Relaxed structures: Zn0.3125Cd0.6875Se/Hg0.3125Mg0.6875Se on Zn0.25Cd0.75Se(001)

Each layer is strained to the substrate's lattice, and an alloy is one quasirandom cell.

Bulk Hg0.3125Mg0.6875Se, strained in its (001) plane (5 Hg, 11 Mg and 16 Se atoms), relaxed in r2SCAN+rVV10:
32
Lattice="8.4825 0 0 0 8.4825 0 0 0 12.0186" pbc="T T T"
Mg 4.216 4.26 0.746
Hg 4.239 8.457 0.72
Hg 0.006 4.246 0.789
Hg 0.015 8.462 0.752
Se 2.19 4.243 2.325
Se 6.282 4.318 2.277
Se 6.362 8.433 2.331
Se 2.132 8.473 2.362
Mg 2.12 2.124 3.779
Hg 6.347 2.151 3.832
Mg 2.125 6.352 3.807
Mg 6.361 6.358 3.827
Se 0.072 2.123 5.339
Se 4.245 6.362 5.274
Se 8.481 6.358 5.263
Se 4.151 2.121 5.357
Mg 4.252 4.264 6.76
Mg 8.46 4.265 6.757
Mg 4.253 8.46 6.761
Mg 8.459 8.458 6.757
Se 6.359 4.246 8.238
Se 2.116 4.332 8.176
Se 2.119 8.402 8.187
Se 6.356 8.472 8.247
Hg 2.151 2.129 9.687
Mg 6.361 2.12 9.693
Mg 2.129 6.363 9.734
Mg 6.358 6.359 9.727
Se 8.439 2.121 11.203
Se 0.004 6.349 11.152
Se 4.24 6.284 11.187
Se 4.316 2.183 11.252

A superlattice of the two layers (15 Cd, 9 Hg, 15 Mg, 48 Se and 9 Zn atoms), relaxed in r2SCAN:
96
Lattice="8.4825 0 0 0 8.4825 0 0 0 35.8015" pbc="T T T"
Zn 4.26 0.015 0.669
Zn 8.453 0.01 0.67
Cd 4.265 4.248 0.669
Zn 8.452 4.232 0.681
Se 2.115 8.476 1.942
Se 6.357 0.101 2.043
Se 2.007 4.256 2.039
Se 6.464 4.149 2.14
Cd 2.106 2.095 3.536
Zn 6.38 2.1 3.524
Cd 2.096 6.398 3.561
Cd 6.374 6.396 3.577
Se 4.351 2.122 4.958
Se 8.371 2.108 4.987
Se 4.22 6.359 5.122
Se 0.01 6.36 5.157
Cd 0.01 0.052 6.634
Cd 4.218 0.056 6.623
Cd 0.012 4.175 6.645
Cd 4.222 4.184 6.634
Se 6.36 0.003 8.158
Se 2.107 0.118 8.241
Se 6.357 4.238 8.192
Se 2.119 4.114 8.274
Zn 2.097 2.097 9.715
Cd 6.395 2.104 9.735
Cd 2.089 6.373 9.715
Cd 6.397 6.379 9.728
Se 4.133 2.014 11.11
Se 0.115 2.116 11.214
Se 4.25 6.476 11.25
Se 8.477 6.36 11.357
Zn 0.013 0.045 12.61
Zn 4.244 0.054 12.587
Zn 0.015 4.19 12.604
Cd 4.256 4.198 12.597
Se 2.137 0.019 13.901
Se 6.362 0.135 13.941
Se 6.484 4.109 14.034
Se 2.021 4.228 13.994
Cd 6.377 6.39 15.415
Cd 2.129 2.092 15.533
Zn 6.388 2.095 15.47
Cd 2.125 6.396 15.48
Se 8.371 2.092 16.939
Se 4.383 2.171 16.933
Se 4.265 6.286 17.013
Se 8.478 6.382 17.013
Hg 4.267 0.01 18.508
Mg 4.265 4.206 18.515
Hg 8.479 0.019 18.606
Hg 8.48 4.213 18.564
Se 2.212 4.222 20.077
Se 6.29 4.301 20.082
Se 2.153 0.01 20.161
Se 6.346 8.441 20.172
Mg 2.122 2.141 21.578
Mg 2.134 6.335 21.563
Mg 6.364 6.341 21.621
Hg 6.343 2.157 21.673
Se 0.014 6.356 23.044
Se 0.087 2.128 23.148
Se 4.24 6.359 23.057
Se 4.135 2.126 23.17
Mg 4.25 8.453 24.549
Mg 8.475 8.456 24.55
Mg 4.25 4.273 24.552
Mg 8.471 4.271 24.553
Se 6.357 4.245 26.019
Se 2.123 4.347 25.966
Se 2.126 8.4 25.985
Se 6.357 8.474 26.03
Hg 2.151 2.141 27.469
Mg 6.34 2.123 27.48
Mg 2.14 6.365 27.533
Mg 6.335 6.354 27.5
Se 8.477 6.339 28.902
Se 8.428 2.146 28.974
Se 4.238 6.268 28.987
Se 4.307 2.184 29.056
Hg 4.221 8.448 30.54
Hg 0.011 8.46 30.498
Hg 0.004 4.264 30.594
Mg 4.212 4.252 30.579
Se 6.283 4.335 32.096
Se 6.379 8.407 32.101
Se 2.179 4.264 32.162
Se 2.089 8.463 32.159
Mg 2.078 2.116 33.565
Hg 6.376 2.126 33.587
Mg 6.381 6.374 33.64
Mg 2.085 6.372 33.65
Se 4.25 6.485 35.047
Se 4.157 2.015 35.059
Se 0.049 2.129 35.152
Se 8.455 6.357 35.153
